Relaxed surfaces of Ca2HfSc3O8 (Pmn21)

Miller indices refer to the conventional cell with roughly a = 6.3 Å, b = 11.1 Å, c = 9.5 Å. A slab's termination, or an adsorbate's site, needn't be the most stable one. Unless it was free, the lattice is the bulk crystal's, which may come from another functional.

A (010) slab (8 Ca, 4 Hf, 32 O and 12 Sc atoms), relaxed in r2SCAN:
56
Lattice="6.269 0 0 0 9.5136 0 0 0 25.4611" pbc="T T F"
O 1.546 4.737 7.755
O 4.723 4.737 7.755
Ca 1.575 2.524 8.358
Ca 4.694 2.524 8.358
O 0 7.526 8.403
O 3.134 7.552 8.435
Hf 0 5.495 8.73
Sc 3.134 5.502 8.71
Sc 1.572 8.785 8.678
Sc 4.697 8.785 8.678
O 0 0.831 8.976
O 3.134 0.856 9.082
O 3.134 3.55 9.819
O 0 3.561 9.806
O 1.526 5.89 10.301
O 4.743 5.89 10.301
O 1.583 8.828 10.73
O 4.686 8.828 10.73
Sc 0 0.763 11.132
Hf 3.134 0.738 11.177
Sc 1.584 4.027 11.221
Sc 4.685 4.027 11.221
Ca 3.134 7.088 11.578
Ca 0 7.223 11.563
O 1.609 2 11.927
O 4.66 2 11.927
O 0 4.465 12.499
O 3.134 4.56 12.463
O 3.134 9.222 12.962
O 0 9.317 12.998
O 1.525 6.757 13.534
O 4.744 6.757 13.534
Ca 0 2.331 13.883
Ca 3.134 2.467 13.898
Sc 1.55 8.784 14.241
Sc 4.719 8.784 14.241
Hf 0 5.495 14.284
Sc 3.134 5.52 14.329
O 1.552 4.072 14.732
O 4.717 4.072 14.732
O 1.608 1.133 15.16
O 4.661 1.133 15.16
O 0 8.307 15.642
O 3.134 8.318 15.656
O 0 5.613 16.379
O 3.134 5.588 16.485
Hf 3.134 0.738 16.731
Sc 0 0.745 16.751
Sc 1.563 4.029 16.783
Sc 4.706 4.029 16.783
O 0 2.796 17.026
O 3.134 2.77 17.059
Ca 1.56 7.28 17.103
Ca 4.709 7.28 17.103
O 1.589 9.493 17.706
O 4.68 9.493 17.706

A (001) slab (16 Ca, 8 Hf, 64 O and 24 Sc atoms), relaxed in r2SCAN with the first 64 atoms held:
112
Lattice="6.269 0 0 0 11.1646 0 0 0 34.0383" pbc="T T F"
O 1.603 6.443 11.87
O 4.666 6.443 11.87
Ca 0 4.514 12.142
Ca 3.134 4.502 12.258
Ca 1.558 10.082 12.267
Ca 4.711 10.082 12.267
O 0 0.847 12.601
O 3.134 0.841 12.574
O 3.134 8.638 13.461
O 0 8.656 13.475
O 1.522 3.645 13.816
O 4.747 3.645 13.816
Sc 1.588 7.18 13.849
Sc 4.681 7.18 13.849
Sc 1.57 1.553 13.924
Sc 4.699 1.553 13.924
O 0 5.943 14.426
O 3.134 5.951 14.448
O 1.538 10.803 14.807
O 4.731 10.803 14.807
Sc 3.134 4.016 15.296
Hf 0 4.051 15.284
O 3.134 1.94 15.399
O 0 1.984 15.415
Hf 0 9.556 15.386
Sc 3.134 9.565 15.392
O 1.536 8.121 15.792
O 4.733 8.121 15.792
O 1.531 4.722 16.627
O 4.737 4.722 16.627
Ca 3.134 6.651 16.899
Ca 1.576 1.083 17.024
Ca 4.693 1.083 17.024
Ca 0 6.662 17.015
O 0 10.324 17.331
O 3.134 10.317 17.358
O 0 2.526 18.218
O 3.134 2.509 18.232
Sc 1.547 3.984 18.606
Sc 4.722 3.984 18.606
O 1.612 7.52 18.573
O 4.657 7.52 18.573
Sc 1.565 9.612 18.681
Sc 4.704 9.612 18.681
O 0 5.214 19.204
O 3.134 5.221 19.183
O 1.596 0.362 19.564
O 4.673 0.362 19.564
Hf 3.134 7.113 20.041
Sc 0 1.6 20.148
Hf 3.134 1.609 20.143
Sc 0 7.148 20.053
O 0 9.225 20.155
O 3.134 9.181 20.171
O 1.598 3.043 20.549
O 4.671 3.043 20.549
O 1.603 6.443 21.384
O 4.666 6.443 21.384
Ca 0 4.514 21.655
Ca 3.134 4.502 21.772
Ca 1.558 10.082 21.78
Ca 4.711 10.082 21.78
O 0 0.847 22.115
O 3.134 0.841 22.088
Ca 1.561 0.984 7.641
Ca 4.707 0.984 7.641
O 0 10.468 8.056
O 3.134 10.468 8.067
O 3.134 2.428 8.729
O 0 2.471 8.713
Sc 1.549 3.942 9.149
Sc 4.72 3.942 9.149
O 1.589 7.548 9.195
O 4.68 7.548 9.195
Sc 1.557 9.607 9.156
Sc 4.712 9.607 9.156
O 0 5.071 9.778
O 3.134 5.085 9.772
O 1.584 0.343 10.178
O 4.685 0.343 10.178
Sc 0 7.111 10.379
Hf 3.134 7.089 10.396
Hf 3.134 1.559 10.645
Sc 0 1.558 10.662
O 0 9.196 10.652
O 3.134 9.17 10.681
O 1.597 3.012 11.038
O 4.672 3.012 11.038
O 0 8.613 23.007
O 3.134 8.623 22.959
O 1.54 3.644 23.333
O 4.729 3.644 23.333
Sc 1.575 7.126 23.34
Sc 4.693 7.126 23.34
Sc 1.561 1.517 23.603
Sc 4.708 1.517 23.603
O 0 5.915 23.798
O 3.134 5.929 23.854
O 1.54 10.665 24.249
O 4.729 10.665 24.249
O 0 2.028 24.819
O 3.134 1.99 24.756
Hf 0 4.048 24.81
Sc 3.134 3.992 24.814
Sc 3.134 9.487 24.814
Hf 0 9.524 24.879
O 1.559 8.04 25.276
O 4.71 8.04 25.276
O 1.531 4.851 25.943
O 4.738 4.851 25.943
Ca 3.134 6.558 26.267
Ca 0 6.644 26.426

A (011) slab (16 Ca, 8 Hf, 64 O and 24 Sc atoms), relaxed in r2SCAN with the first 46 atoms held:
112
Lattice="6.269 0 0 0 14.6682 0 0 0 29.5024" pbc="T T F"
O 0 1.176 11.753
O 3.134 1.172 11.775
Ca 1.576 13.971 11.78
Ca 4.693 13.971 11.78
Hf 0 10.86 12.28
Sc 3.134 10.871 12.278
Sc 1.588 8.055 12.65
Sc 4.681 8.055 12.65
Ca 0 4.918 13.08
O 1.598 3.081 13.192
O 4.671 3.081 13.192
Ca 3.134 4.985 13.176
O 0 12.706 13.262
O 3.134 12.719 13.287
O 1.536 10.032 13.519
O 4.733 10.032 13.519
Sc 0 1.723 13.823
Hf 3.134 1.726 13.813
O 0 7.488 13.892
O 3.134 7.508 13.903
O 1.596 0.401 14.181
O 4.673 0.401 14.181
Sc 1.565 13.039 14.751
Sc 4.704 13.039 14.751
O 1.522 5.343 14.918
O 4.747 5.343 14.918
Ca 3.134 9.63 15.315
Ca 0 9.714 15.396
O 0 2.425 15.808
O 3.134 2.403 15.792
Hf 0 6.604 15.772
Sc 3.134 6.585 15.804
O 1.612 11.377 16.026
O 4.657 11.377 16.026
O 0 13.701 16.124
O 3.134 13.678 16.165
Sc 1.57 3.821 16.357
Sc 4.699 3.821 16.357
O 1.531 7.985 16.359
O 4.737 7.985 16.359
Ca 1.558 0.739 16.805
Ca 4.711 0.739 16.805
O 0 5.115 17.212
O 3.134 5.071 17.229
Hf 3.134 12.02 17.407
Sc 0 12.054 17.393
Sc 1.551 6.792 7.672
O 1.545 13.916 7.811
O 4.728 13.902 7.834
Ca 3.132 3.525 8.265
Ca 6.258 3.631 8.306
Sc 3.138 0.261 8.54
Hf 6.268 0.302 8.528
O 0.19 7.646 8.746
O 2.963 7.605 8.796
O 3.133 10.946 8.782
O 0.008 10.966 8.794
O 4.657 5.08 8.919
O 1.618 5.223 8.856
O 1.548 1.762 9.085
O 4.723 1.761 9.072
Sc 1.582 12.238 9.087
Sc 4.692 12.188 9.13
Ca 4.714 9.043 9.312
Ca 1.58 9.321 9.625
O 0.015 13.639 10.006
O 3.124 13.582 9.998
Hf 3.258 5.993 10.132
Sc 6.179 6.028 10.141
O 3.117 3.844 10.744
O 0.015 3.844 10.769
Sc 1.553 2.55 11.096
Sc 4.718 2.565 11.093
O 1.546 11.489 11.113
O 4.725 11.553 11.153
O -0.001 8.927 11.418
O 3.132 8.901 11.427
O 1.618 6.259 11.603
O 4.671 6.106 11.775
O 0.018 10.01 17.914
O 3.123 9.983 17.869
O 1.539 2.95 18.23
O 4.724 2.858 18.161
Sc 1.562 8.723 18.34
Sc 4.709 8.777 18.36
O 3.138 0.363 18.614
O 6.257 0.409 18.602
O 1.596 12.288 18.752
O 4.675 12.282 18.753
Ca 4.687 5.529 18.878
O 6.257 7.404 19.036
O 3.149 7.436 19.061
Ca 1.568 5.373 19.326
Sc 3.131 2.292 19.513
Hf 6.265 2.303 19.537
Sc 1.578 14.213 20.039
Sc 4.687 14.223 20.055
Ca 0.013 11.195 20.246
O 3.284 4.28 20.335
O 6.105 4.262 20.342
O 1.579 9.37 20.438
O 4.717 9.392 20.386
Ca 3.154 11.208 20.517
O 1.545 1.54 20.577
O 4.715 1.594 20.637
O 3.136 13.339 20.924
O 6.262 13.297 20.856
Sc 6.264 7.933 21.028
Hf 3.105 7.921 21.106
O 4.664 6.621 21.403
O 1.563 6.795 21.434
Sc 4.661 4.598 21.607

A (110) slab (16 Ca, 8 Hf, 64 O and 24 Sc atoms), relaxed in r2SCAN:
112
Lattice="9.5136 0 0 0 12.8042 0 0 0 26.7858" pbc="T T F"
O 0.367 1.915 7.786
Ca 2.432 2.916 7.934
O 0.991 4.656 7.897
Ca 6.465 6.843 8.097
O 8.387 11.978 8.226
Sc 0.382 6.443 8.419
Hf 0.614 0.118 8.607
Sc 9.007 3.509 8.646
O 6.888 9.15 8.572
Sc 8.68 10.046 8.741
O 2.578 0.74 9.03
O 4.021 10.435 9.066
O 4.529 7.625 9.159
O 1.158 10.959 9.245
O 5.875 5.072 9.505
O 0.069 8.277 9.452
Ca 2.353 8.943 9.574
O 7.546 2.442 9.844
O 8.797 5.396 9.819
Sc 5.559 3.106 9.853
Sc 3.997 5.819 9.93
Hf 5.453 9.301 9.917
Sc 3.881 12.231 9.854
Ca 7.165 12.76 9.987
O 0.758 3.18 10.362
O 2.006 6.368 10.361
O 0.064 0.413 10.477
O 3.654 3.763 10.56
O 5.023 1.089 10.74
O 8.385 10.515 10.793
Ca 2.443 1.804 11.137
O 5.583 11.125 11.07
Hf 0.728 5.056 11.247
O 6.763 8.028 11.229
Sc 8.807 8.505 11.344
Sc 0.775 11.34 11.266
Ca 7.075 5.527 11.41
Sc 8.795 2.157 11.463
O 4.025 8.894 11.628
O 2.771 12.053 11.62
O 4.556 6.101 11.861
O 1.18 9.385 11.975
O 5.96 3.41 12.218
O 9.343 6.698 12.211
O 7.508 0.766 12.482
O 8.775 3.963 12.459
Ca 2.396 7.39 12.526
Sc 4.031 4.259 12.594
Sc 4.129 10.719 12.591
Hf 5.522 1.426 12.704
Sc 5.445 7.799 12.766
Ca 7.225 11.037 12.817
O 1.994 4.824 12.944
O 0.76 1.655 12.978
O 3.646 2.201 13.206
O 0.177 11.649 13.24
O 4.934 12.425 13.546
O 8.403 9.069 13.58
O 6.751 6.446 13.841
O 5.517 9.614 13.808
Ca 2.468 0.233 13.969
Sc 0.688 3.47 14.02
Hf 0.765 9.844 14.082
Sc 8.885 0.551 14.194
Sc 8.788 7.011 14.192
Ca 7.152 3.88 14.26
O 4.019 7.306 14.327
O 2.751 10.503 14.304
O 4.586 4.572 14.575
O 1.203 7.86 14.568
O 5.937 1.884 14.81
O 9.313 5.169 14.925
O 8.782 2.376 15.158
O 7.528 12.021 15.166
Sc 4.038 9.113 15.323
Sc 4.05 2.765 15.442
Ca 2.319 5.742 15.376
Hf 5.484 6.213 15.539
Sc 5.532 12.734 15.519
O 2.007 3.241 15.557
Ca 7.2 9.466 15.649
O 0.826 0.145 15.715
O 3.628 0.754 15.993
O 0.266 10.18 16.045
O 8.411 7.506 16.225
O 4.821 10.857 16.309
O 6.762 4.901 16.425
O 5.514 8.089 16.424
Ca 2.408 11.314 16.799
Hf 0.696 1.969 16.869
Sc 8.754 5.451 16.856
Sc 0.802 8.163 16.933
O 2.789 8.828 16.942
Sc 8.638 11.843 16.932
O 4.04 5.873 16.966
Ca 7.11 2.326 17.212
O 4.825 2.993 17.334
O 1.118 6.197 17.281
O 5.914 0.311 17.54
O 9.286 3.644 17.626
O 8.778 0.835 17.72
O 7.335 10.529 17.756
Sc 3.923 1.223 18.045
Sc 4.25 7.761 18.14
O 2.131 2.119 18.213
Hf 5.371 11.152 18.178
Sc 5.138 4.827 18.367
O 3.63 12.096 18.559
Ca 1.708 4.426 18.689
O 5.748 6.613 18.889
Ca 7.189 8.354 18.851
O 5.124 9.355 19
